Relaxed point defects in SrTiO3 (I4/mcm)

Each is one defect in a periodic cell, named by the atoms that it adds and removes. Nearby atoms may have rearranged, and its site needn't be the most stable one. Unless it was free, the lattice is the bulk crystal's, which may come from another functional.

Na in place of one Sr atom (NaO36Sr11Ti12, charge +1), loosely relaxed in r2SCAN:
60
Lattice="8.2772 -2.7591 -3.9134 2.7591 8.2772 -3.9134 8.2772 2.7591 3.9134" pbc="T T T"
Sr 8.286 5.511 -5.852
Sr 11.014 2.795 -5.844
O 11.059 5.634 -5.841
Sr 13.699 5.562 -5.836
O 9.741 4.069 -3.972
Ti 11.024 0.024 -3.922
O 9.591 1.317 -3.868
O 6.807 1.485 -3.892
O 6.982 4.232 -3.926
O 12.496 4.188 -3.949
Ti 5.5 5.529 -3.929
Ti 10.975 5.566 -3.926
O 15.133 6.843 -3.873
O 12.34 1.452 -3.835
Ti 8.257 2.749 -3.834
Ti 16.553 5.549 -3.835
O 4.079 6.831 -3.849
O 12.403 6.924 -3.769
O 6.812 6.987 -3.798
O 17.891 6.961 -3.754
Ti 8.18 8.223 -3.752
O 9.554 6.779 -3.726
Na 8.505 -0.095 -2.121
Sr 11.023 2.75 -1.999
Sr 5.475 2.828 -1.99
Sr 13.793 5.542 -1.984
O 8.452 8.502 -1.96
O 5.629 -0.058 -1.891
O 11.051 -0.046 -1.92
Sr 13.729 0.073 -1.866
O 13.796 2.832 -1.949
Sr 16.569 2.82 -1.896
O 2.795 2.852 -1.93
O 8.326 2.9 -1.918
O 5.503 5.43 -1.942
O 11.023 5.381 -1.904
Sr 8.273 5.51 -1.925
O 16.535 5.453 -1.943
Sr 11.085 8.246 -1.903
O 13.82 8.36 -1.92
O 6.635 0.77 -1.162
O 1.462 1.29 -0.097
O 15.235 1.438 -0.095
Ti 13.809 2.797 -0.094
O 6.997 6.81 -0.078
O 12.485 6.832 -0.067
Ti 10.966 0.012 -0.013
Ti 16.519 0.034 0.009
O 9.641 1.412 -0.003
O 4.254 1.455 0.009
Ti 8.374 2.883 0.026
Ti 5.487 5.541 -0.049
Ti 11.08 5.562 -0.009
O 9.735 6.959 -0.026
O 12.486 1.376 0.086
O 6.775 3.925 0.052
O 12.351 4.07 0.097
O 9.568 4.211 0.174
O 8.148 2.546 1.926
Sr 11.031 2.77 1.977

Na in place of one Sr atom (NaO36Sr11Ti12, charge +2, atomic moments summing to 0.9 μB), loosely relaxed in r2SCAN:
60
Lattice="8.2772 -2.7591 -3.9134 2.7591 8.2772 -3.9134 8.2772 2.7591 3.9134" pbc="T T T"
Sr 11.011 2.803 -5.853
Sr 8.28 5.509 -5.854
O 11.055 5.628 -5.841
Sr 13.701 5.567 -5.837
O 9.707 4.102 -3.959
Ti 8.239 -2.729 -3.896
Ti 11.027 0.021 -3.922
O 9.609 1.347 -3.866
O 6.828 1.461 -3.89
O 6.955 4.214 -3.914
O 12.465 4.174 -3.941
Ti 5.488 5.527 -3.93
Ti 10.986 5.564 -3.928
O 4.095 6.867 -3.862
O 15.145 6.87 -3.864
O 12.353 1.439 -3.832
Ti 8.246 2.747 -3.837
Ti 16.547 5.548 -3.829
O 12.415 6.903 -3.775
O 17.9 6.947 -3.759
O 6.834 6.959 -3.798
O 9.577 6.811 -3.728
Ti 8.172 8.213 -3.734
Na 8.508 -0.095 -2.12
Sr 5.465 2.842 -1.994
Sr 11.019 2.752 -1.993
Sr 13.788 5.547 -1.975
O 8.432 8.495 -1.951
O 5.639 -0.032 -1.888
O 11.043 -0.033 -1.913
Sr 13.72 0.065 -1.868
O 13.791 2.829 -1.948
Sr 16.568 2.816 -1.907
O 2.784 2.851 -1.925
O 8.319 2.883 -1.918
O 5.488 5.449 -1.941
O 11.024 5.394 -1.901
Sr 8.271 5.504 -1.916
O 16.531 5.462 -1.937
Sr 11.075 8.259 -1.893
O 13.813 8.352 -1.916
O 6.631 0.77 -1.162
O 1.43 1.322 -0.088
O 15.201 1.426 -0.078
Ti 13.803 2.797 -0.1
O 6.963 6.842 -0.076
O 12.457 6.859 -0.057
Ti 10.968 0.014 -0.007
O 4.234 1.439 -0.003
O 9.6 1.385 0.012
Ti 8.376 2.887 0.022
O 6.785 3.957 0.041
Ti 5.483 5.539 -0.049
Ti 11.068 5.572 -0.007
O 9.705 6.939 -0.024
O 12.459 1.4 0.097
O 12.373 4.1 0.106
O 9.596 4.188 0.171
O 8.136 2.577 1.929
Sr 11.027 2.766 1.987

Na in place of one Sr atom (NaO78Sr25Ti26, charge -1), relaxed in r2SCAN:
130
Lattice="11.0363 5.5182 0 8.2772 -8.2772 -3.9134 -2.7591 -2.7591 -11.7402" pbc="T T T"
Na 5.541 -8.308 -13.662
O 8.278 -8.31 -13.72
Sr 8.257 -5.523 -13.713
O 11.045 -5.474 -13.721
Sr 13.797 -5.498 -13.713
O 5.511 -5.432 -13.722
Sr 11.029 -2.754 -13.712
O 13.737 -2.784 -13.722
Ti 8.248 -8.27 -11.763
O 4.207 -6.967 -11.787
O 9.738 -6.978 -11.804
O 6.993 -6.779 -11.764
O 12.498 -6.795 -11.778
Ti 5.51 -5.542 -11.766
Ti 11.027 -5.51 -11.756
O 9.554 -4.219 -11.756
Ti 2.753 -2.753 -11.761
Ti 8.26 -2.758 -11.754
Ti 13.814 -2.757 -11.771
O 4.218 -1.458 -11.797
O 9.735 -1.458 -11.787
O 1.458 -1.278 -11.782
O 6.978 -1.277 -11.775
O 12.494 -1.277 -11.777
Ti 5.513 0.016 -11.759
Ti 11.03 0.004 -11.759
O 6.808 -9.567 -11.705
O 4.035 -4.215 -11.742
O 15.056 -4.234 -11.726
O 1.275 -4.034 -11.734
O 6.796 -4.035 -11.738
O 12.312 -4.037 -11.729
O 9.554 1.301 -11.746
O 6.796 1.48 -11.726
Sr 5.512 -8.269 -9.809
O 8.283 -8.222 -9.807
Sr 2.753 -5.51 -9.806
O 5.497 -5.541 -9.809
Sr 8.268 -5.512 -9.798
O 11.005 -5.543 -9.807
Sr 13.782 -5.513 -9.802
Sr 5.51 -2.759 -9.811
Sr 11.033 -2.751 -9.808
Sr -0.017 -2.74 -9.801
O 2.752 -2.711 -9.807
O 8.278 -2.723 -9.806
O 13.796 -2.71 -9.807
Sr 2.748 0.01 -9.806
O 5.49 -0.022 -9.809
Sr 8.271 0.007 -9.804
O 11.018 -0.016 -9.804
O 8.28 2.79 -9.807
O 1.462 -4.219 -7.875
O 6.981 -4.221 -7.876
O 12.5 -4.221 -7.887
O 4.221 -4.031 -7.875
O 9.742 -4.032 -7.866
O 15.258 -4.03 -7.864
O 6.979 1.298 -7.89
O 9.737 1.483 -7.864
Ti 8.273 2.788 -7.853
Ti 8.272 -8.272 -7.833
O 6.789 -6.982 -7.835
O 9.548 -6.789 -7.807
Ti 5.511 -5.51 -7.835
Ti 11.029 -5.514 -7.832
Ti 8.272 -2.753 -7.833
Ti 13.786 -2.75 -7.85
Ti 2.75 -2.746 -7.848
O 1.279 -1.459 -7.829
O 6.793 -1.463 -7.843
O 12.31 -1.461 -7.835
O 4.036 -1.275 -7.822
O 9.553 -1.273 -7.827
O 15.067 -1.273 -7.822
Ti 5.514 0.012 -7.849
Ti 11.027 0.01 -7.845
O 8.248 -8.311 -5.897
O 5.509 -5.471 -5.898
Sr 8.27 -5.51 -5.866
O 11.042 -5.465 -5.895
Sr 13.775 -5.508 -5.882
O 2.743 -2.779 -5.894
Sr 5.512 -2.752 -5.89
O 8.258 -2.774 -5.896
Sr 11.024 -2.754 -5.882
O 13.767 -2.78 -5.895
Sr 16.551 -2.747 -5.882
Sr 2.742 0.012 -5.896
O 5.518 0.046 -5.896
Sr 8.268 0.003 -5.89
O 11.035 0.043 -5.892
Sr 13.796 0.01 -5.882
O 8.245 2.728 -5.893
Sr 11.028 2.768 -5.89
O 9.748 -6.99 -4.005
O 6.959 -6.81 -3.979
O 4.22 -1.462 -3.965
O 9.737 -1.456 -3.966
O 15.25 -1.458 -3.974
O 1.463 -1.274 -3.958
O 6.98 -1.268 -3.958
O 9.738 4.055 -3.982
Ti 8.277 -8.248 -3.903
Ti 5.542 -5.516 -3.905
Ti 11.009 -5.514 -3.902
O 4.03 -4.22 -3.92
O 9.566 -4.203 -3.937
O 15.073 -4.219 -3.929
O 6.774 -4.016 -3.934
O 12.314 -4.036 -3.901
Ti 2.755 -2.764 -3.933
Ti 8.27 -2.786 -3.901
Ti 13.788 -2.747 -3.93
O 12.495 -1.275 -3.95
Ti 5.518 -0.004 -3.934
Ti 11.019 0.002 -3.929
O 4.031 1.296 -3.926
O 9.549 1.298 -3.923
O 6.788 1.49 -3.9
O 12.309 1.485 -3.909
Ti 8.266 2.768 -3.935
Sr 5.522 -2.765 -1.971
O 2.753 -2.716 -1.979
Sr 2.754 0.003 -1.979
O 5.497 -0.023 -1.981
Sr 8.267 0.004 -1.975
O 11.013 -0.015 -1.979
O 8.285 2.806 -1.981
Sr 11.029 2.775 -1.97
